Relaxed structures from a DFT study of Bi on Si's site at the quadruple Shockley stacking fault (4,4) on (0001) in SiC (P63mc); 4H polytype

They can include metastable forms, forms that only their symmetry keeps from distorting, and reference structures, such as a clean host or a free molecule. Many lattices were held, and may come from another functional. Learned potentials proposed many of the starting structures, and made any amorphous part.

A periodic cell with the fault and a point defect at one site (1 Bi, 144 C and 143 Si atoms, charge +1), relaxed in r2SCAN:
288
Lattice="9.2277 -5.3276 0 0 10.6552 0 0 0 30.1986" pbc="T T T"
Si 4.614 -2.664 0.008
Si 7.69 -2.664 0.008
Si 0 0 0.008
Si 3.076 0 0.008
Si 6.152 0 0.008
Si 1.538 2.664 0.008
Si 4.614 2.664 0.008
Si 7.69 2.664 0.008
Si 0 5.327 0.008
Si 3.076 5.328 0.008
Si 6.152 5.327 0.008
Si 1.538 7.991 0.008
C 4.614 -2.664 1.899
C 7.69 -2.664 1.899
C 0.001 0 1.899
C 3.077 0 1.899
C 6.153 0 1.899
C 1.539 2.664 1.899
C 4.615 2.664 1.899
C 7.69 2.664 1.899
C 0.001 5.328 1.899
C 3.076 5.328 1.899
C 6.152 5.328 1.899
C 1.539 7.992 1.899
Si 6.152 -3.552 2.519
Si 1.538 -0.888 2.519
Si 4.615 -0.888 2.519
Si 7.69 -0.888 2.52
Si 0.001 1.776 2.519
Si 3.077 1.776 2.519
Si 6.153 1.776 2.519
Si 1.539 4.44 2.519
Si 4.614 4.44 2.519
Si 7.69 4.44 2.52
Si 0.001 7.104 2.519
Si 3.076 7.104 2.519
C 6.153 -3.551 4.406
C 1.538 -0.888 4.406
C 4.615 -0.887 4.406
C 7.691 -0.888 4.406
C 0.001 1.776 4.406
C 3.077 1.776 4.406
C 6.153 1.776 4.406
C 1.539 4.44 4.406
C 4.614 4.44 4.406
C 7.69 4.44 4.407
C 0.001 7.104 4.406
C 3.077 7.104 4.406
Si 7.69 -4.439 5.032
Si 3.077 -1.775 5.03
Si 6.153 -1.776 5.032
Si 1.539 0.888 5.031
Si 4.615 0.888 5.031
Si 7.691 0.888 5.032
Si 0.001 3.552 5.03
Si 3.077 3.552 5.031
Si 6.152 3.552 5.03
Si 1.538 6.216 5.032
Si 4.615 6.216 5.032
Si 0.001 8.879 5.032
C 7.69 -4.44 6.927
C 3.077 -1.773 6.924
C 6.153 -1.776 6.927
C 1.539 0.888 6.926
C 4.614 0.888 6.926
C 7.691 0.888 6.927
C 0.003 3.551 6.923
C 3.077 3.552 6.926
C 6.151 3.551 6.923
C 1.539 6.217 6.927
C 4.614 6.217 6.927
C 0 8.88 6.927
Si 6.152 -3.551 7.546
Si 1.538 -0.887 7.542
Si 4.615 -0.888 7.542
Si 7.694 -0.889 7.54
Si 0.001 1.776 7.542
Si 3.077 1.776 7.542
Si 6.152 1.776 7.542
Si 1.539 4.44 7.542
Si 4.614 4.44 7.542
Si 7.687 4.438 7.54
Si 0.001 7.104 7.546
Si 3.077 7.108 7.541
C 6.152 -3.551 9.44
C 1.537 -0.887 9.434
C 4.616 -0.887 9.434
C 7.698 -0.892 9.429
C 0.001 1.774 9.434
C 3.076 1.776 9.436
C 6.152 1.774 9.434
C 1.54 4.441 9.434
C 4.613 4.441 9.434
C 7.682 4.435 9.429
C 0 7.104 9.44
C 3.076 7.113 9.43
Si 3.076 0 10.05
Si 6.164 -0.007 10.04
Si 1.538 2.665 10.05
Si 4.615 2.665 10.05
Si 3.076 5.341 10.04
Si 9.216 5.321 10.04
Si 4.615 -2.66 10.056
Si 7.693 -2.666 10.056
Si 7.687 2.662 10.056
Si 0.004 5.327 10.056
Si 6.149 5.327 10.056
Si 1.538 7.995 10.056
C 6.178 -0.015 11.924
C 9.202 5.313 11.924
C 3.076 5.357 11.924
C 4.616 -2.656 11.952
C 7.696 -2.669 11.952
C 3.076 0.002 11.953
C 1.54 2.663 11.953
C 4.612 2.663 11.953
C 7.684 2.658 11.952
C 0.008 5.325 11.952
C 6.144 5.325 11.952
C 1.536 7.999 11.952
Si 1.502 0.867 12.514
Si 4.65 0.867 12.514
Si 3.076 3.594 12.515
Si 3.076 -1.775 12.576
Si 6.162 -1.783 12.57
Si 7.701 0.883 12.57
Si 9.218 3.545 12.57
Si 0.001 3.551 12.576
Si 6.151 3.551 12.576
Si 1.537 6.228 12.57
Si 4.615 6.228 12.57
Si 7.679 6.211 12.57
C 1.334 0.77 14.384
C 4.818 0.77 14.384
C 3.076 3.787 14.384
C 3.076 -1.763 14.475
C 6.182 -1.799 14.466
C 7.725 0.873 14.466
C 0.011 3.545 14.475
C 6.14 3.545 14.475
C 9.197 3.528 14.466
C 7.655 6.2 14.466
C 1.533 6.253 14.466
C 4.619 6.253 14.466
Si 6.152 -3.552 15.107
Si 9.157 -3.56 15.107
Si 4.656 -0.946 15.107
Si 7.7 -0.894 15.109
Bi 3.076 1.775 15.112
Si 6.223 1.768 15.107
Si 7.679 4.433 15.109
Si 1.509 4.504 15.107
Si 4.642 4.505 15.107
Si 0 7.103 15.107
Si 3.076 7.115 15.109
Si 1.496 9.709 15.107
C 6.152 -3.552 17.002
C 1.535 -0.885 17.001
C 4.617 -0.885 17.001
C 7.693 -0.89 17.002
C 0.001 1.771 17.001
C 6.15 1.771 17.001
C 1.542 4.44 17.001
C 4.61 4.44 17.001
C 7.686 4.437 17.002
C 0 7.103 17.002
C 3.076 7.107 17.002
C 3.076 1.775 17.257
Si 3.076 -1.776 17.637
Si 6.158 -1.779 17.639
Si 7.695 0.883 17.639
Si 9.221 3.548 17.639
Si 0.001 3.551 17.637
Si 6.151 3.551 17.637
Si 1.539 6.222 17.639
Si 4.613 6.222 17.639
Si 7.684 6.211 17.639
Si 1.498 0.865 17.701
Si 4.653 0.865 17.701
Si 3.076 3.597 17.701
C 3.076 -1.774 19.519
C 6.154 -1.777 19.521
C 7.691 0.885 19.521
C 0.002 3.55 19.519
C 6.149 3.55 19.519
C 9.225 3.551 19.521
C 1.539 6.217 19.521
C 4.612 6.217 19.521
C 7.688 6.212 19.521
C 1.523 0.879 19.56
C 4.629 0.879 19.56
C 3.076 3.568 19.561
Si 4.615 -2.662 20.154
Si 7.691 -2.667 20.154
Si 3.076 -0.006 20.171
Si 6.165 -0.008 20.174
Si 1.533 2.666 20.171
Si 4.619 2.666 20.171
Si 7.688 2.661 20.154
Si 0.002 5.327 20.154
Si 3.076 5.342 20.174
Si 6.149 5.327 20.154
Si 9.215 5.319 20.174
Si 1.537 7.993 20.154
C 4.614 -2.663 22.035
C 7.691 -2.666 22.035
C 3.076 -0.003 22.046
C 6.158 -0.005 22.048
C 1.537 2.664 22.046
C 4.615 2.664 22.046
C 7.689 2.662 22.035
C 0.002 5.326 22.035
C 3.076 5.334 22.048
C 6.15 5.326 22.035
C 9.221 5.323 22.048
C 1.538 7.992 22.035
Si 6.152 -3.553 22.666
Si 9.226 -3.554 22.672
Si 4.616 -0.89 22.672
Si 7.694 -0.891 22.672
Si 3.076 1.775 22.673
Si 6.154 1.774 22.673
Si 1.538 4.441 22.672
Si 4.614 4.441 22.672
Si 7.685 4.436 22.672
Si 0 7.103 22.666
Si 3.076 7.108 22.672
Si 1.536 9.765 22.672
C 6.152 -3.553 24.547
C 0 7.103 24.547
C 4.615 -0.889 24.551
C 7.692 -0.89 24.55
C -0.001 1.775 24.551
C 3.076 1.775 24.551
C 6.153 1.775 24.551
C 1.538 4.44 24.551
C 4.614 4.44 24.551
C 7.688 4.438 24.55
C 3.076 7.105 24.551
C 1.538 9.766 24.551
Si 3.076 -1.776 25.185
Si 6.153 -1.777 25.183
Si 1.538 0.887 25.183
Si 4.615 0.887 25.184
Si 7.691 0.887 25.183
Si 0.001 3.55 25.185
Si 3.076 3.552 25.184
Si 6.151 3.55 25.185
Si 1.538 6.216 25.183
Si 4.614 6.216 25.183
Si 7.689 6.214 25.183
Si -0.001 8.878 25.183
C 7.69 -4.44 27.07
C 3.076 -1.776 27.071
C 6.153 -1.777 27.07
C 1.538 0.887 27.07
C 4.614 0.887 27.07
C 7.691 0.887 27.07
C 0.001 3.551 27.071
C 3.076 3.551 27.07
C 6.152 3.551 27.071
C 1.538 6.216 27.07
C 4.614 6.216 27.07
C 0 8.879 27.07
Si 6.152 -3.552 27.695
Si 1.538 -0.888 27.695
Si 4.615 -0.888 27.695
Si 7.69 -0.889 27.695
Si 0 1.775 27.695
Si 3.076 1.775 27.695
Si 6.152 1.775 27.695
Si 1.538 4.439 27.695
Si 4.614 4.439 27.695
Si 7.69 4.439 27.695
Si 0 7.103 27.695
Si 3.076 7.103 27.695
C 6.152 -3.552 29.577
C 1.538 -0.888 29.577
C 4.615 -0.888 29.577
C 7.69 -0.888 29.577
C 0 1.776 29.577
C 3.076 1.776 29.577
C 6.152 1.776 29.577
C 1.539 4.44 29.577
C 4.614 4.44 29.577
C 7.69 4.439 29.577
C 0.001 7.103 29.577
C 3.076 7.103 29.577

A periodic cell with the fault and a point defect at one site (1 Bi, 144 C and 143 Si atoms, charge +1), relaxed in r2SCAN:
288
Lattice="9.2277 -5.3276 0 0 10.6552 0 0 0 30.1986" pbc="T T T"
Si 4.615 -2.665 0.015
Si 7.691 -2.665 0.014
Si 0.001 -0.001 0.014
Si 3.077 -0.001 0.014
Si 6.153 -0.001 0.014
Si 1.539 2.663 0.014
Si 4.615 2.663 0.014
Si 7.691 2.663 0.015
Si 0.001 5.326 0.014
Si 3.077 5.326 0.014
Si 6.153 5.326 0.015
Si 1.539 7.99 0.014
C 4.614 -2.665 1.903
C 7.69 -2.665 1.903
C 0.001 -0.001 1.902
C 3.077 -0.001 1.902
C 6.152 -0.001 1.903
C 1.539 2.663 1.902
C 4.614 2.663 1.903
C 7.69 2.663 1.903
C 0.001 5.327 1.903
C 3.076 5.327 1.903
C 6.152 5.327 1.903
C 1.539 7.99 1.903
Si 6.153 -3.553 2.525
Si 1.539 -0.889 2.525
Si 4.614 -0.889 2.525
Si 7.69 -0.889 2.525
Si 0.001 1.775 2.525
Si 3.076 1.775 2.525
Si 6.152 1.775 2.525
Si 1.539 4.439 2.525
Si 4.614 4.439 2.525
Si 7.69 4.439 2.525
Si 0.001 7.103 2.525
Si 3.076 7.103 2.525
C 6.152 -3.552 4.41
C 1.538 -0.888 4.409
C 4.614 -0.889 4.409
C 7.69 -0.889 4.41
C 0 1.775 4.409
C 3.076 1.775 4.409
C 6.152 1.775 4.41
C 1.538 4.439 4.41
C 4.614 4.439 4.41
C 7.69 4.439 4.41
C 0 7.103 4.41
C 3.076 7.103 4.41
Si 7.69 -4.44 5.037
Si 3.076 -1.776 5.037
Si 6.152 -1.776 5.037
Si 1.538 0.887 5.037
Si 4.614 0.887 5.037
Si 7.69 0.887 5.037
Si 0 3.551 5.037
Si 3.076 3.551 5.037
Si 6.152 3.551 5.037
Si 1.538 6.215 5.037
Si 4.614 6.215 5.037
Si 0 8.879 5.037
C 7.69 -4.44 6.929
C 3.075 -1.776 6.929
C 6.151 -1.776 6.929
C 1.538 0.887 6.93
C 4.613 0.887 6.929
C 7.69 0.888 6.929
C 0 3.551 6.929
C 3.076 3.551 6.929
C 6.152 3.552 6.929
C 1.538 6.215 6.929
C 4.614 6.215 6.929
C 0 8.879 6.929
Si 6.152 -3.552 7.547
Si 1.538 -0.888 7.549
Si 4.613 -0.888 7.548
Si 7.69 -0.889 7.547
Si 0 1.775 7.549
Si 3.076 1.775 7.549
Si 6.151 1.775 7.547
Si 1.538 4.438 7.548
Si 4.613 4.439 7.547
Si 7.69 4.44 7.548
Si 0 7.103 7.547
Si 3.076 7.103 7.547
C 6.152 -3.553 9.435
C 1.538 -0.888 9.439
C 4.613 -0.888 9.439
C 7.69 -0.888 9.435
C 0 1.776 9.439
C 3.076 1.775 9.439
C 6.151 1.775 9.435
C 1.538 4.439 9.439
C 4.613 4.439 9.435
C 7.69 4.44 9.439
C 0 7.104 9.435
C 3.076 7.104 9.435
Si 4.615 -2.665 10.054
Si 7.689 -2.664 10.056
Si 0.001 0 10.059
Si 3.075 0 10.059
Si 6.153 -0.001 10.054
Si 1.538 2.662 10.059
Si 4.614 2.664 10.056
Si 7.688 2.663 10.054
Si 0 5.329 10.054
Si 3.076 5.329 10.054
Si 6.15 5.326 10.054
Si 1.538 7.99 10.056
C 4.618 -2.666 11.944
C 7.69 -2.664 11.948
C 6.155 -0.003 11.944
C 4.614 2.663 11.948
C 7.686 2.662 11.944
C 0 5.332 11.944
C 3.075 5.332 11.944
C 6.148 5.325 11.944
C 1.538 7.991 11.948
C 0 0 11.955
C 3.076 -0.001 11.955
C 1.538 2.663 11.955
Si 6.153 -1.777 12.567
Si 9.226 -1.768 12.559
Si 1.538 0.888 12.576
Si 4.622 0.885 12.559
Si 7.69 0.887 12.565
Si 9.221 3.545 12.559
Si 3.078 3.56 12.559
Si 6.151 3.551 12.567
Si 1.538 6.216 12.568
Si 4.614 6.215 12.565
Si 7.681 6.213 12.559
Si 3.082 8.873 12.559
C 9.223 -1.76 14.447
C 4.63 0.883 14.447
C 9.216 3.539 14.447
C 3.081 3.567 14.447
C 7.674 6.211 14.447
C 3.088 8.867 14.447
C 6.151 -1.776 14.464
C 1.538 0.887 14.502
C 7.69 0.887 14.457
C 6.153 3.551 14.464
C 1.538 6.214 14.464
C 4.614 6.215 14.457
Si 9.187 -3.529 15.039
Si 3.117 1.799 15.039
Si 1.538 9.72 15.039
Si 4.614 -0.889 15.085
Si 7.683 -0.88 15.089
Si 6.163 1.777 15.089
Si 9.224 1.765 15.089
Si 1.538 4.439 15.085
Si 4.621 4.447 15.089
Si 7.69 4.439 15.085
Si 3.079 7.092 15.089
Si 6.141 7.105 15.089
C 9.027 -3.437 16.916
C 3.277 1.891 16.916
C 1.538 9.535 16.916
C 4.605 -0.884 16.99
C 7.664 -0.865 16.991
C 9.22 1.741 16.991
C 6.186 1.786 16.991
C 1.538 4.428 16.99
C 7.699 4.444 16.99
C 4.64 4.463 16.991
C 3.084 7.068 16.991
C 6.119 7.113 16.991
Si 6.145 -1.773 17.623
Si 9.192 -1.716 17.625
Bi 1.538 0.887 17.643
Si 4.685 0.888 17.625
Si 7.69 0.887 17.627
Si 9.193 3.489 17.625
Si 3.112 3.612 17.625
Si 6.159 3.555 17.623
Si 1.538 6.207 17.623
Si 4.614 6.215 17.627
Si 7.619 6.216 17.625
Si 3.111 8.817 17.625
C 7.691 -4.441 19.514
C 3.077 -1.776 19.514
C 6.152 -1.777 19.512
C 4.614 0.886 19.514
C 7.69 0.887 19.516
C 0.002 3.55 19.514
C 3.076 3.55 19.514
C 6.153 3.551 19.511
C 1.539 6.214 19.511
C 4.615 6.215 19.516
C 0.001 8.879 19.514
C 1.539 0.887 19.781
Si 4.62 -2.668 20.153
Si 7.688 -2.663 20.151
Si 3.117 -0.024 20.215
Si 6.158 -0.004 20.154
Si 1.539 2.709 20.215
Si 4.617 2.664 20.151
Si 7.685 2.66 20.154
Si 0.001 5.333 20.153
Si 3.076 5.333 20.153
Si 6.147 5.323 20.153
Si 9.188 5.303 20.215
Si 1.539 7.987 20.151
C 4.617 -2.665 22.035
C 7.692 -2.665 22.033
C 6.154 -0.003 22.035
C 4.614 2.662 22.033
C 7.688 2.662 22.035
C 0.002 5.329 22.035
C 3.076 5.329 22.035
C 6.151 5.324 22.035
C 1.539 7.991 22.033
C 3.093 -0.01 22.075
C 1.539 2.681 22.075
C 9.213 5.317 22.075
Si 9.223 -3.55 22.684
Si 4.628 -0.897 22.688
Si 7.693 -0.889 22.668
Si 3.082 1.778 22.684
Si 6.152 1.773 22.669
Si 4.612 4.439 22.669
Si 7.678 4.431 22.688
Si 1.539 4.454 22.688
Si 0 7.104 22.669
Si 3.078 7.104 22.668
Si 6.154 7.1 22.669
Si 1.539 9.76 22.684
C 6.154 -3.554 24.549
C 7.692 -0.889 24.549
C 6.152 1.774 24.549
C 4.614 4.438 24.549
C 0.001 7.104 24.549
C 3.077 7.104 24.549
C 4.622 -0.893 24.561
C -0.001 1.776 24.558
C 3.079 1.776 24.558
C 1.539 4.446 24.561
C 7.684 4.435 24.561
C 1.539 9.764 24.558
Si 3.079 -1.778 25.19
Si 6.157 -1.78 25.191
Si 1.539 0.887 25.19
Si 4.617 0.885 25.19
Si 7.691 0.887 25.185
Si 6.148 3.548 25.191
Si 9.227 3.549 25.19
Si 0.001 3.553 25.19
Si 3.077 3.553 25.19
Si 1.539 6.219 25.191
Si 4.615 6.214 25.185
Si 7.689 6.213 25.19
C 3.078 -1.777 27.074
C 6.155 -1.779 27.075
C 1.539 0.887 27.074
C 4.616 0.886 27.074
C 7.691 0.887 27.071
C 6.151 3.549 27.075
C 0.001 3.551 27.074
C 3.077 3.551 27.074
C 1.539 6.217 27.075
C 4.615 6.214 27.071
C 7.69 6.214 27.074
C 0 8.878 27.074
Si 1.539 -0.889 27.701
Si 4.616 -0.89 27.7
Si 7.691 -0.889 27.701
Si 0.001 1.775 27.701
Si 3.077 1.775 27.701
Si 6.153 1.774 27.701
Si 1.539 4.44 27.7
Si 4.614 4.439 27.701
Si 7.69 4.438 27.701
Si 0 7.103 27.701
Si 3.078 7.103 27.701
Si 6.153 7.101 27.701
C 1.539 -0.889 29.581
C 4.615 -0.889 29.581
C 7.691 -0.889 29.581
C 0.001 1.775 29.581
C 3.077 1.775 29.581
C 6.153 1.774 29.581
C 1.539 4.439 29.581
C 4.615 4.439 29.581
C 7.69 4.438 29.581
C 0.001 7.102 29.581
C 3.077 7.102 29.581
C 6.153 7.102 29.581

A periodic cell with the fault and a point defect at one site (1 Bi, 144 C and 143 Si atoms, charge +1), relaxed in r2SCAN:
288
Lattice="9.2277 -5.3276 0 0 10.6552 0 0 0 30.1986" pbc="T T T"
Si 4.614 -2.664 0.002
Si 7.69 -2.664 0.002
Si 0 0 0.002
Si 3.076 0 0.002
Si 6.152 0 0.002
Si 1.538 2.664 0.002
Si 4.614 2.664 0.002
Si 7.69 2.664 0.002
Si 0 5.328 0.002
Si 3.076 5.328 0.002
Si 6.152 5.328 0.002
Si 1.538 7.992 0.002
C 4.614 -2.663 1.895
C 7.69 -2.664 1.895
C 0 0 1.895
C 3.076 0 1.895
C 6.152 0 1.895
C 1.538 2.664 1.896
C 4.614 2.664 1.895
C 7.69 2.664 1.895
C 0.001 5.328 1.895
C 3.076 5.328 1.895
C 6.152 5.328 1.895
C 1.538 7.992 1.895
Si 6.152 -3.552 2.513
Si 1.538 -0.888 2.513
Si 4.615 -0.888 2.513
Si 7.691 -0.887 2.513
Si 0 1.776 2.513
Si 3.076 1.776 2.513
Si 6.152 1.776 2.513
Si 1.538 4.44 2.513
Si 4.614 4.44 2.513
Si 7.69 4.44 2.513
Si 0 7.104 2.513
Si 3.077 7.104 2.513
C 1.538 -0.888 4.403
C 4.615 -0.889 4.403
C 7.691 -0.887 4.401
C 0 1.776 4.403
C 3.076 1.776 4.403
C 6.152 1.775 4.401
C 1.538 4.441 4.403
C 4.613 4.44 4.401
C 7.689 4.439 4.403
C -0.001 7.104 4.401
C 3.077 7.104 4.401
C 6.152 7.102 4.401
Si 7.69 -4.44 5.025
Si 3.077 -1.776 5.025
Si 6.156 -1.778 5.023
Si 1.538 0.888 5.026
Si 4.614 0.888 5.025
Si 7.69 0.888 5.028
Si 6.149 3.55 5.023
Si 0 3.552 5.025
Si 3.076 3.552 5.025
Si 1.538 6.22 5.024
Si 4.614 6.216 5.028
Si 0 8.879 5.025
C 3.078 -1.775 6.923
C 6.16 -1.781 6.917
C 1.538 0.888 6.924
C 4.614 0.886 6.923
C 7.69 0.888 6.927
C 6.144 3.547 6.917
C 0.002 3.553 6.923
C 3.074 3.553 6.923
C 9.226 3.552 6.923
C 1.538 6.225 6.917
C 4.614 6.215 6.927
C 7.69 6.213 6.923
Si 1.538 -0.889 7.535
Si 4.626 -0.895 7.525
Si 7.693 -0.889 7.542
Si -0.001 1.776 7.536
Si 3.077 1.776 7.536
Si 6.15 1.773 7.542
Si 4.611 4.439 7.542
Si 7.678 4.433 7.525
Si 1.538 4.453 7.525
Si -0.001 7.106 7.542
Si 3.077 7.106 7.541
Si 6.154 7.101 7.541
C 1.538 -0.887 9.439
C 4.64 -0.904 9.409
C 7.697 -0.89 9.437
C 0.001 1.775 9.439
C 3.074 1.774 9.439
C 6.146 1.77 9.437
C 9.226 1.783 9.437
C 4.606 4.437 9.437
C 7.663 4.424 9.409
C 1.538 4.469 9.409
C 3.078 7.11 9.437
C 6.157 7.097 9.437
Si 3.113 -0.022 10
Si 1.538 2.707 10.001
Si 9.19 5.306 10
Si 7.69 -2.664 10.061
Si 6.163 -0.006 10.057
Si 9.227 0.011 10.057
Si 4.614 2.663 10.061
Si 7.68 2.656 10.057
Si 3.077 5.339 10.057
Si 6.141 5.322 10.057
Si 1.538 7.991 10.061
Si 4.624 7.984 10.056
C 3.281 -0.119 11.872
C 1.538 2.9 11.872
C 9.022 5.208 11.872
C 7.698 -2.67 11.959
C 6.186 -0.014 11.953
C 9.223 0.035 11.954
C 7.661 2.64 11.954
C 4.605 2.658 11.959
C 6.118 5.313 11.953
C 3.081 5.363 11.954
C 1.538 8.001 11.959
C 4.642 7.968 11.953
Si 6.16 -1.781 12.592
Si 9.194 -1.713 12.589
Bi 1.538 0.887 12.586
Si 4.686 0.884 12.589
Si 7.69 0.887 12.589
Si 6.143 3.546 12.592
Si 9.189 3.49 12.589
Si 3.11 3.614 12.589
Si 1.538 6.224 12.592
Si 4.614 6.215 12.589
Si 7.617 6.212 12.589
Si 3.114 8.817 12.589
C 7.691 -4.441 14.477
C 3.075 -1.775 14.477
C 6.152 -1.777 14.479
C 4.612 0.886 14.477
C 7.69 0.887 14.477
C 3.074 3.55 14.477
C 0.001 3.55 14.477
C 6.151 3.551 14.479
C 1.538 6.215 14.479
C 4.614 6.215 14.477
C 0 8.88 14.477
C 1.538 0.887 14.726
Si 4.616 -0.89 15.122
Si 7.686 -0.885 15.121
Si 6.156 1.776 15.121
Si 9.226 1.77 15.121
Si 1.538 4.442 15.122
Si 4.617 4.442 15.121
Si 7.687 4.437 15.122
Si 3.077 7.098 15.121
Si 6.147 7.104 15.121
Si 9.19 -3.531 15.178
Si 3.113 1.797 15.178
Si 1.538 9.723 15.178
C 9.212 -3.544 17.044
C 4.612 -0.888 17.01
C 7.689 -0.887 17.008
C 3.09 1.784 17.044
C 6.153 1.775 17.008
C 9.227 1.774 17.008
C 1.538 4.437 17.011
C 4.614 4.44 17.008
C 7.691 4.44 17.011
C 3.076 7.101 17.008
C 6.15 7.103 17.008
C 1.538 9.749 17.044
Si 6.151 -1.776 17.641
Si 7.689 0.887 17.641
Si 6.151 3.551 17.641
Si 1.538 6.215 17.641
Si 4.614 6.215 17.641
Si 9.224 -1.768 17.655
Si 1.538 0.887 17.653
Si 4.623 0.886 17.655
Si 9.221 3.544 17.655
Si 3.079 3.56 17.655
Si 7.68 6.213 17.655
Si 3.082 8.871 17.655
C 3.079 -1.779 19.53
C 6.152 -1.777 19.521
C 1.537 0.887 19.529
C 4.617 0.885 19.53
C 7.689 0.887 19.521
C 9.224 3.549 19.53
C -0.001 3.555 19.53
C 3.076 3.556 19.53
C 6.151 3.551 19.521
C 1.538 6.216 19.521
C 4.613 6.215 19.521
C 7.686 6.213 19.53
Si 4.616 -2.666 20.157
Si 7.689 -2.664 20.157
Si 3.077 -0.001 20.158
Si 6.154 -0.002 20.157
Si 1.538 2.665 20.158
Si 4.614 2.664 20.157
Si 7.687 2.662 20.157
Si 0 5.33 20.157
Si 3.075 5.33 20.157
Si 6.149 5.326 20.157
Si 9.226 5.326 20.158
Si 1.538 7.99 20.157
C 4.615 -2.665 22.037
C 7.689 -2.664 22.036
C -0.001 0 22.037
C 3.076 0 22.037
C 6.153 -0.001 22.037
C 1.538 2.664 22.037
C 4.614 2.664 22.036
C 7.688 2.663 22.037
C 0 5.329 22.037
C 3.075 5.329 22.037
C 6.15 5.327 22.037
C 1.538 7.991 22.036
Si 6.152 -3.552 22.665
Si 1.538 -0.888 22.665
Si 4.614 -0.889 22.665
Si 7.69 -0.888 22.665
Si -0.001 1.776 22.665
Si 3.076 1.776 22.665
Si 6.151 1.775 22.665
Si 1.538 4.44 22.665
Si 4.613 4.44 22.665
Si 7.689 4.439 22.665
Si -0.001 7.104 22.665
Si 3.076 7.104 22.665
C 6.152 -3.552 24.546
C 1.538 -0.888 24.546
C 4.614 -0.888 24.546
C 7.69 -0.888 24.546
C 0 1.776 24.546
C 3.076 1.776 24.546
C 6.152 1.776 24.546
C 1.538 4.44 24.546
C 4.614 4.44 24.546
C 7.69 4.44 24.546
C 0 7.104 24.546
C 3.076 7.104 24.546
Si 7.69 -4.44 25.177
Si 3.076 -1.776 25.177
Si 6.152 -1.776 25.177
Si 1.538 0.888 25.177
Si 4.614 0.888 25.177
Si 7.69 0.888 25.177
Si 0 3.552 25.177
Si 3.076 3.552 25.177
Si 6.152 3.552 25.177
Si 1.538 6.215 25.177
Si 4.614 6.216 25.177
Si 0 8.879 25.177
C 7.69 -4.44 27.066
C 3.076 -1.776 27.066
C 6.152 -1.776 27.066
C 1.538 0.888 27.066
C 4.614 0.888 27.066
C 7.69 0.888 27.066
C 0 3.552 27.066
C 3.076 3.552 27.066
C 6.152 3.552 27.066
C 1.538 6.215 27.066
C 4.614 6.216 27.066
C 0 8.879 27.066
Si 6.152 -3.552 27.688
Si 1.538 -0.888 27.689
Si 4.614 -0.888 27.688
Si 7.69 -0.888 27.688
Si 0 1.776 27.689
Si 3.076 1.776 27.689
Si 6.152 1.776 27.688
Si 1.538 4.44 27.688
Si 4.614 4.44 27.688
Si 7.69 4.44 27.688
Si 0 7.104 27.688
Si 3.076 7.104 27.688
C 6.152 -3.552 29.573
C 1.538 -0.888 29.573
C 4.614 -0.888 29.573
C 7.69 -0.888 29.573
C 0 1.776 29.574
C 3.076 1.776 29.574
C 6.152 1.776 29.573
C 1.538 4.44 29.573
C 4.614 4.44 29.573
C 7.69 4.44 29.573
C 0 7.104 29.573
C 3.076 7.104 29.573
